Relaxed structures from a DFT study of one Sn atom on free-standing monolayer 1H-WS2 with two neighbouring S vacancies in the upper face

They can include metastable forms and reference structures, such as a clean host or a free molecule. Learned potentials proposed many of the starting structures, and made any amorphous part.

A slab (S52SnW27), relaxed in r2SCAN+rVV10:
80
Lattice="14.2655 8.2362 0 -14.2655 8.2362 0 0 0 17" pbc="T T F"
S -0.798 1.397 6.5
S 2.377 1.42 6.62
S -2.392 4.124 6.636
S 0.804 4.118 6.642
S -10.298 6.883 6.65
S 11.892 6.878 6.608
S 10.307 9.646 6.636
S 0.765 15.12 6.598
S -5.552 4.139 6.69
S 3.969 4.138 6.699
S 7.133 4.136 6.71
S -7.133 6.887 6.7
S -3.966 6.882 6.699
S -0.793 6.884 6.683
S 2.38 6.875 6.7
S 5.548 6.881 6.711
S 8.716 6.882 6.688
S -8.719 9.635 6.699
S -5.548 9.63 6.713
S -2.379 9.628 6.703
S 0.792 9.624 6.7
S 3.962 9.622 6.707
S 7.135 9.628 6.698
S -3.956 12.375 6.701
S -0.79 12.366 6.665
S 2.374 12.364 6.662
S 5.549 12.369 6.695
W 0.722 2.239 8.134
W -2.308 2.261 8.14
W -11.942 7.809 8.144
W 13.473 7.878 8.095
W 3.939 2.302 8.246
W -3.955 5.033 8.244
W -0.794 5.014 8.207
W 2.367 5.028 8.248
W -8.736 7.799 8.248
W 10.343 7.815 8.207
W 8.739 10.544 8.245
W -2.347 13.321 8.231
W 0.791 13.322 8.193
W 3.94 13.298 8.232
W 5.546 5.049 8.272
W -7.134 5.053 8.258
W 8.728 5.06 8.262
W -5.548 7.794 8.27
W -2.375 7.789 8.259
W 0.791 7.786 8.257
W 3.958 7.792 8.272
W 7.144 7.801 8.263
W -7.137 10.543 8.273
W -3.956 10.549 8.27
W 5.55 10.543 8.264
W -0.789 10.551 8.255
W 2.372 10.551 8.257
S 2.251 1.352 9.756
S -2.33 4.044 9.757
S 0.739 4.027 9.754
S -5.536 4.13 9.814
S 3.942 4.12 9.821
S 7.141 4.142 9.832
S -0.792 6.836 9.8
S -10.386 6.899 9.769
S -7.152 6.882 9.821
S -3.952 6.859 9.821
S 2.363 6.856 9.823
S 5.555 6.885 9.831
S 8.765 6.906 9.803
S 11.982 6.971 9.753
S -8.748 9.621 9.819
S -5.545 9.628 9.833
S -2.367 9.627 9.825
S 0.79 9.626 9.818
S 3.957 9.635 9.826
S 7.157 9.634 9.821
S 10.408 9.628 9.759
S -3.931 12.403 9.814
S -0.765 12.428 9.796
S 2.349 12.423 9.796
S 5.529 12.387 9.81
Sn 0.711 15.327 10.5

A slab (S52SnW27), relaxed in r2SCAN+rVV10:
80
Lattice="14.2655 8.2362 0 -14.2655 8.2362 0 0 0 17" pbc="T T F"
Sn -11.808 7.01 5.8
S -0.809 1.382 7.834
S 0.766 15.069 7.827
S 2.384 1.421 7.929
S 11.9 6.882 7.923
S -2.396 4.114 7.995
S 0.802 4.14 7.975
S -10.309 6.872 7.978
S -7.127 6.881 8.049
S -0.798 6.882 8.04
S 0.79 9.602 8.049
S 10.31 9.637 8
S -0.792 12.333 7.979
S 2.368 12.324 7.977
S 5.552 12.348 8.036
S -3.959 12.369 8.049
S -5.553 4.126 8.052
S 3.971 4.127 8.064
S 7.136 4.135 8.078
S -3.967 6.874 8.06
S 2.385 6.867 8.062
S 5.554 6.867 8.083
S 8.724 6.877 8.054
S -8.719 9.646 8.051
S -5.549 9.627 8.074
S -2.383 9.618 8.059
S 3.969 9.6 8.061
S 7.141 9.612 8.064
W 0.729 2.247 9.442
W -12.022 7.832 9.43
W 13.507 7.82 9.383
W -2.294 2.245 9.497
W 0.777 13.322 9.464
W 3.917 2.277 9.597
W -7.146 5.047 9.607
W -3.956 5.026 9.604
W -0.796 5.011 9.558
W 2.363 5.018 9.603
W 5.546 5.036 9.642
W 8.74 5.055 9.624
W -8.739 7.809 9.582
W -5.553 7.787 9.627
W -2.377 7.785 9.619
W 0.79 7.777 9.615
W 3.961 7.781 9.637
W 7.152 7.79 9.633
W 10.369 7.807 9.561
W -7.141 10.538 9.633
W -3.952 10.547 9.626
W -0.785 10.546 9.601
W 2.369 10.536 9.599
W 5.549 10.534 9.618
W 8.743 10.533 9.609
W -2.324 13.323 9.552
W 3.915 13.271 9.55
S -10.462 6.908 11.045
S 2.164 1.284 11.092
S -2.326 4.034 11.112
S 0.735 4.006 11.095
S 12.09 6.99 11.074
S 10.426 9.614 11.121
S 2.311 12.444 11.103
S -0.738 12.463 11.113
S -5.545 4.126 11.169
S 3.927 4.092 11.18
S 7.148 4.133 11.196
S -0.794 6.828 11.157
S 2.36 6.843 11.183
S -7.175 6.88 11.168
S -3.957 6.853 11.18
S 5.557 6.873 11.2
S 8.792 6.9 11.165
S -8.767 9.603 11.172
S -5.545 9.623 11.19
S -2.361 9.632 11.18
S 0.79 9.626 11.17
S 3.951 9.635 11.183
S 7.156 9.628 11.184
S -3.899 12.412 11.158
S 5.503 12.391 11.151

A slab (S52SnW27), relaxed in r2SCAN+rVV10:
80
Lattice="14.2655 8.2362 0 -14.2655 8.2362 0 0 0 17" pbc="T T F"
Sn 14.13 8.156 5.765
S -0.769 1.364 7.872
S 0.799 15.122 7.872
S -2.385 4.109 8.015
S 0.827 4.119 8.001
S -10.283 6.89 8.001
S -11.829 9.641 7.96
S 10.3 9.62 8.019
S -0.783 12.343 8.019
S 2.367 12.35 8.015
S -2.361 15.107 7.966
S -5.545 4.122 8.076
S 3.992 4.124 8.092
S -7.12 6.877 8.086
S -3.958 6.87 8.088
S -0.784 6.871 8.065
S 2.397 6.865 8.086
S 5.563 6.864 8.113
S 8.73 6.867 8.092
S -8.697 9.629 8.092
S -5.537 9.619 8.113
S -2.372 9.614 8.091
S 0.799 9.607 8.076
S 3.972 9.607 8.088
S 7.141 9.608 8.091
S -7.117 12.361 8.116
S -3.952 12.36 8.092
S 5.56 12.355 8.065
W -0.783 16.018 9.437
W -2.316 2.219 9.505
W 0.789 2.207 9.464
W -11.958 7.814 9.464
W 0.765 13.354 9.505
W -7.131 5.041 9.638
W -3.944 5.016 9.624
W -0.779 4.991 9.576
W 2.38 5.013 9.626
W -8.733 7.788 9.626
W -2.363 7.775 9.645
W 0.801 7.773 9.638
W 10.373 7.798 9.601
W -10.32 10.512 9.63
W -0.776 10.545 9.632
W 2.374 10.546 9.624
W 5.553 10.536 9.645
W 8.746 10.525 9.632
W -2.325 13.318 9.601
W 3.934 13.3 9.576
W 5.558 5.034 9.675
W -5.539 7.778 9.663
W 3.968 7.783 9.663
W 7.157 7.789 9.664
W -7.126 10.53 9.675
W -3.94 10.537 9.664
W -5.519 13.284 9.665
S -2.315 4.009 11.122
S 0.757 3.984 11.107
S -10.435 6.898 11.107
S -12.053 9.512 11.127
S 10.429 9.61 11.149
S -0.727 12.46 11.149
S 2.316 12.46 11.122
S -2.189 15.207 11.144
S -5.529 4.117 11.195
S 3.938 4.094 11.211
S -3.938 6.839 11.208
S -0.778 6.81 11.177
S 2.37 6.84 11.207
S -7.155 6.866 11.207
S 5.561 6.875 11.23
S 8.791 6.896 11.202
S -8.749 9.597 11.211
S -5.529 9.612 11.23
S -2.345 9.619 11.211
S 0.802 9.623 11.195
S 3.955 9.64 11.208
S 7.159 9.63 11.211
S -7.111 12.365 11.235
S -3.896 12.399 11.202
S 5.511 12.391 11.177

A slab (S52SnW27), relaxed in r2SCAN+rVV10:
80
Lattice="14.2655 8.2362 0 -14.2655 8.2362 0 0 0 17" pbc="T T F"
S -0.813 1.894 6.586
S -2.62 14.95 6.934
S -2.465 4.355 7.04
S 0.84 4.231 7.126
S 10.186 9.682 7.058
S 2.56 12.218 7.069
S -0.833 12.276 7.122
S 2.352 1.373 7.18
S -5.58 4.186 7.196
S -10.25 6.856 7.191
S 2.395 6.865 7.247
S 8.648 6.859 7.204
S -4.002 6.971 7.236
S -0.803 6.963 7.192
S 4.021 9.537 7.221
S 0.8 9.594 7.223
S 7.113 9.602 7.213
S -3.999 12.337 7.238
S 5.599 12.347 7.219
S 3.964 4.103 7.272
S 7.114 4.119 7.289
S 5.543 6.829 7.266
S -7.131 6.911 7.258
S -8.738 9.628 7.285
S -5.576 9.65 7.29
S -2.387 9.643 7.256
S 0.856 14.973 7.306
Sn 13.034 8.357 8.072
W -2.407 2.504 8.466
W 0.649 2.374 8.56
W 0.912 13.011 8.567
W -3.981 5.112 8.746
W -0.816 5.088 8.677
W -11.847 7.75 8.746
W 10.272 7.851 8.659
W 8.713 10.569 8.725
W 3.992 13.248 8.742
W -2.364 13.281 8.735
W 3.897 2.272 8.814
W 2.355 5.031 8.799
W 5.532 5.026 8.849
W -7.126 5.063 8.796
W 8.726 5.06 8.813
W -8.726 7.784 8.819
W -5.563 7.82 8.841
W -2.386 7.82 8.804
W 0.794 7.785 8.791
W 3.976 7.754 8.825
W 7.129 7.787 8.803
W -0.773 10.548 8.791
W 2.44 10.458 8.754
W 5.567 10.513 8.791
W -3.963 10.555 8.834
W -7.159 10.541 8.86
W 0.064 15.069 9.619
S -2.351 4.109 10.217
S 10.442 9.703 10.167
S 2.109 1.345 10.264
S -5.525 4.136 10.325
S 0.668 4.051 10.251
S -10.362 6.832 10.343
S -0.799 6.85 10.326
S 8.782 6.936 10.322
S 11.937 6.908 10.307
S 0.821 9.615 10.342
S 7.18 9.636 10.343
S 2.416 12.313 10.272
S 5.555 12.358 10.341
S -0.708 12.499 10.339
S 3.904 4.09 10.389
S 7.142 4.148 10.407
S 2.355 6.845 10.373
S -7.148 6.872 10.392
S -3.958 6.885 10.371
S 5.562 6.865 10.397
S -8.783 9.606 10.398
S -5.551 9.644 10.414
S -2.349 9.648 10.38
S 3.993 9.592 10.368
S -3.917 12.412 10.357

A slab (S52SnW27), relaxed in r2SCAN+rVV10:
80
Lattice="14.2655 8.2362 0 -14.2655 8.2362 0 0 0 17" pbc="T T F"
Sn 13.545 7.826 5.916
S -0.782 1.41 7.73
S 0.825 15.1 7.731
S 2.472 1.432 7.754
S 0.819 4.132 7.85
S -10.282 6.887 7.849
S 11.859 6.853 7.8
S -5.56 4.126 7.94
S -2.398 4.108 7.883
S 3.99 4.144 7.93
S -7.124 6.871 7.942
S -0.795 6.865 7.929
S 2.384 6.875 7.942
S 8.7 6.869 7.936
S -8.687 9.627 7.93
S -2.381 9.602 7.95
S 0.789 9.603 7.94
S 7.119 9.617 7.949
S 10.273 9.635 7.868
S -3.971 12.344 7.936
S -0.789 12.325 7.869
S 2.353 12.35 7.883
S 5.543 12.359 7.929
S 7.137 4.126 7.96
S -3.966 6.863 7.952
S 5.545 6.876 7.965
S -5.543 9.609 7.965
S 3.955 9.614 7.952
W 0.844 2.184 9.28
W 13.451 7.773 9.281
W -11.955 7.881 9.28
W -2.348 2.198 9.364
W -0.791 4.984 9.436
W 10.342 7.804 9.441
W -2.341 13.3 9.441
W 3.916 13.304 9.437
W 0.726 13.35 9.365
W 3.953 2.287 9.456
W -7.146 5.043 9.501
W -3.957 5.012 9.49
W 2.374 5.018 9.471
W 5.55 5.04 9.52
W 8.733 5.048 9.507
W -8.737 7.791 9.471
W -5.549 7.774 9.522
W -2.373 7.768 9.51
W 0.79 7.77 9.501
W 3.953 7.788 9.522
W 7.139 7.793 9.517
W -7.13 10.531 9.52
W -3.952 10.53 9.517
W -0.791 10.539 9.492
W 2.357 10.548 9.49
W 5.536 10.541 9.51
W 8.727 10.526 9.491
S 0.762 3.957 10.94
S -10.462 6.925 10.941
S 2.242 1.299 10.981
S -2.326 3.994 10.982
S -0.787 6.8 11.04
S 8.775 6.894 11.048
S 12.053 6.965 10.979
S 10.405 9.595 11.01
S -3.912 12.398 11.048
S 5.492 12.399 11.04
S -0.758 12.459 11.01
S 2.291 12.47 10.983
S -5.545 4.114 11.059
S 3.934 4.095 11.051
S 7.145 4.131 11.08
S -3.951 6.835 11.072
S 2.359 6.834 11.065
S -7.172 6.871 11.065
S 5.549 6.875 11.084
S -8.756 9.604 11.051
S -5.541 9.612 11.084
S -2.36 9.616 11.072
S 0.786 9.621 11.059
S 3.939 9.642 11.072
S 7.143 9.629 11.072

A slab (S52SnW27), relaxed in r2SCAN+rVV10:
80
Lattice="14.2655 8.2362 0 -14.2655 8.2362 0 0 0 17" pbc="T T F"
Sn -1.02 13.979 5.512
S 0.873 15.1 5.93
S -0.758 1.278 8.221
S -5.55 4.143 8.34
S -2.374 4.104 8.291
S 0.808 4.09 8.304
S -10.406 6.904 8.327
S -3.961 6.891 8.349
S -0.786 6.887 8.335
S -11.927 9.547 8.317
S 7.142 9.632 8.35
S 10.336 9.638 8.297
S 5.53 12.388 8.348
S 2.31 12.462 8.341
S -2.224 15.125 8.294
S 3.962 4.107 8.366
S 7.148 4.143 8.376
S -7.157 6.899 8.355
S 2.387 6.868 8.355
S 5.558 6.878 8.367
S 8.762 6.89 8.352
S -8.734 9.637 8.369
S -5.54 9.645 8.373
S 0.8 9.643 8.353
S 3.954 9.645 8.356
S -2.357 9.659 8.359
S -3.913 12.401 8.371
S -0.712 12.465 8.357
W 0.718 2.212 9.816
W -2.29 2.252 9.808
W -0.633 15.988 9.805
W 3.918 2.267 9.921
W -3.944 5.036 9.89
W -0.782 5.011 9.86
W 2.369 5.014 9.906
W 5.547 5.043 9.93
W -7.141 5.061 9.905
W 8.756 5.071 9.925
W -12.071 7.703 9.857
W -8.767 7.806 9.911
W -5.551 7.8 9.919
W -2.365 7.804 9.907
W 0.798 7.794 9.906
W 3.964 7.802 9.919
W 7.163 7.804 9.915
W 10.4 7.827 9.871
W -7.135 10.547 9.934
W 8.75 10.546 9.895
W -3.936 10.566 9.929
W -0.762 10.582 9.916
W 2.362 10.582 9.91
W 5.548 10.555 9.911
W 3.916 13.324 9.893
W -2.293 13.35 9.915
W 0.801 13.496 9.89
S 0.743 4.019 11.418
S -2.322 4.052 11.41
S -0.785 6.844 11.447
S -10.446 6.912 11.441
S 12.107 7.031 11.43
S -12.064 9.496 11.427
S 10.422 9.635 11.418
S -5.532 4.137 11.457
S 3.938 4.102 11.481
S 7.152 4.15 11.488
S -7.162 6.888 11.47
S -3.947 6.867 11.463
S 2.371 6.859 11.469
S 5.562 6.89 11.478
S 8.799 6.921 11.458
S -8.751 9.617 11.484
S -5.534 9.633 11.486
S -2.345 9.646 11.478
S 0.801 9.637 11.47
S 7.161 9.641 11.466
S 3.954 9.652 11.473
S -3.903 12.419 11.478
S 5.523 12.397 11.46
S -0.698 12.489 11.465
S 2.315 12.477 11.454
